Relaxed structures: P42/mnm SnO2(101) on Pnna BiTaO4(010)

1 cell of SnO2(101) on 1 of BiTaO4(010), with [010] along [001]; the film is strained by +4.4% and −1.7% in the plane and −1.0% along its normal. The learned potential PET-MAD placed the film on the substrate, for up to three pairs of terminations. DFT then relaxed up to 6 Å on each side of the interface, with the rest of the substrate held and the rest of the film rigid, and the same atoms of each slab alone.

The interface (8 Bi, 60 O, 14 Sn and 8 Ta atoms), relaxed in r2SCAN+rVV10:
90
Lattice="4.963 0 0 0 5.6338 0 0 0 53.76" pbc="T T F"
Bi 3.577 4.12 6.558
O 4.352 2.3 7.142
O 0.301 4.998 7.284
O 2.445 0.697 8.39
O 2.577 3.676 8.366
Ta 3.711 1.939 8.942
Ta 1.134 4.866 9.026
O 4.94 0.692 9.705
O 0.056 3.455 9.657
O 2.872 2.343 10.71
O 2.021 5.131 10.81
Bi 1.36 1.409 11.906
Bi 3.603 4.225 11.906
O 2.92 0.492 13.05
O 2.043 3.309 13.05
O 0.035 2.023 14.2
O 4.928 4.84 14.2
Ta 3.722 0.765 14.845
Ta 1.241 3.582 14.845
O 2.446 2.023 15.491
O 2.517 4.84 15.491
O 4.525 0.492 16.641
O 0.438 3.309 16.641
Bi 1.121 1.409 17.785
Bi 3.842 4.225 17.785
O 4.525 2.325 18.928
O 0.438 5.142 18.928
O 2.446 0.793 20.078
O 2.517 3.61 20.078
Ta 3.722 2.052 20.723
Ta 1.241 4.869 20.723
O 0.035 0.793 21.368
O 4.928 3.61 21.368
O 2.92 2.325 22.519
O 2.043 5.142 22.519
Bi 1.36 1.409 23.662
Bi 3.603 4.225 23.662
O 3.068 0.573 24.729
O 1.933 3.371 24.765
O 4.682 4.516 26.049
O 0.332 1.683 26.149
Ta 3.794 0.599 26.572
Ta 1.222 3.47 26.681
O 2.721 2.142 27.01
O 2.217 5.035 27.014
O 4.153 0.396 28.554
Bi 1.449 0.916 28.622
O 0.707 3.265 28.551
O 2.743 2.167 30.005
O 2.142 5.103 30.114
Sn 1.272 3.425 30.625
Sn 3.732 0.569 30.704
O 0.372 1.654 31.329
O 4.627 4.466 31.381
O 2.134 3.26 32.517
O 2.879 0.452 32.574
Sn 1.273 1.557 33.259
Sn 3.73 4.359 33.269
O 4.674 2.691 34.037
O 0.332 5.514 34.036
O 2.224 1.385 35.083
O 2.77 4.2 35.083
Sn 3.739 2.576 35.889
Sn 1.258 5.393 35.889
O 4.706 0.949 36.696
O 0.292 3.764 36.694
O 2.77 2.439 37.713
O 2.224 5.258 37.713
Sn 3.739 0.815 38.52
Sn 1.258 3.631 38.52
O 0.292 2.003 39.325
O 4.706 4.822 39.327
O 2.77 0.678 40.344
O 2.224 3.496 40.344
Sn 1.258 1.87 41.151
Sn 3.739 4.687 41.151
O 0.292 0.241 41.956
O 4.706 3.06 41.957
O 2.208 1.737 42.981
O 2.789 4.554 42.981
Sn 1.289 0.083 43.782
Sn 3.709 2.9 43.782
O 4.687 1.235 44.478
O 0.311 4.052 44.481
O 2.803 2.716 45.682
O 2.194 5.536 45.682
Sn 3.924 1.025 46.347
Sn 1.077 3.843 46.349
O 0.351 2.224 47.193
O 4.646 5.038 47.189

The strained slab of P42/mnm SnO2(101) alone (28 O and 14 Sn atoms), relaxed in r2SCAN+rVV10:
42
Lattice="4.963 0 0 0 5.6338 0 0 0 30.72" pbc="T T F"
O 2.823 2.209 6.694
O 2.168 5.027 6.694
Sn 3.554 0.595 7.535
Sn 1.438 3.412 7.535
O 0.319 1.724 8.201
O 4.673 4.542 8.201
O 2.789 0.397 9.398
O 2.203 3.213 9.397
Sn 1.226 1.544 10.103
Sn 3.766 4.362 10.102
O 4.688 2.705 10.898
O 0.303 5.522 10.899
O 2.223 1.386 11.924
O 2.769 4.201 11.924
Sn 3.738 2.576 12.73
Sn 1.256 5.393 12.73
O 4.705 0.95 13.537
O 0.291 3.764 13.535
O 2.769 2.439 14.554
O 2.223 5.258 14.554
Sn 3.738 0.815 15.361
Sn 1.256 3.632 15.361
O 0.291 2.003 16.166
O 4.705 4.822 16.168
O 2.769 0.678 17.185
O 2.223 3.497 17.185
Sn 1.256 1.87 17.992
Sn 3.738 4.688 17.992
O 0.291 0.242 18.797
O 4.705 3.061 18.798
O 2.207 1.737 19.822
O 2.788 4.554 19.822
Sn 1.288 0.083 20.623
Sn 3.708 2.901 20.623
O 4.686 1.235 21.319
O 0.31 4.053 21.322
O 2.802 2.716 22.523
O 2.193 5.536 22.523
Sn 3.923 1.026 23.188
Sn 1.076 3.843 23.19
O 0.35 2.224 24.034
O 4.645 5.039 24.03
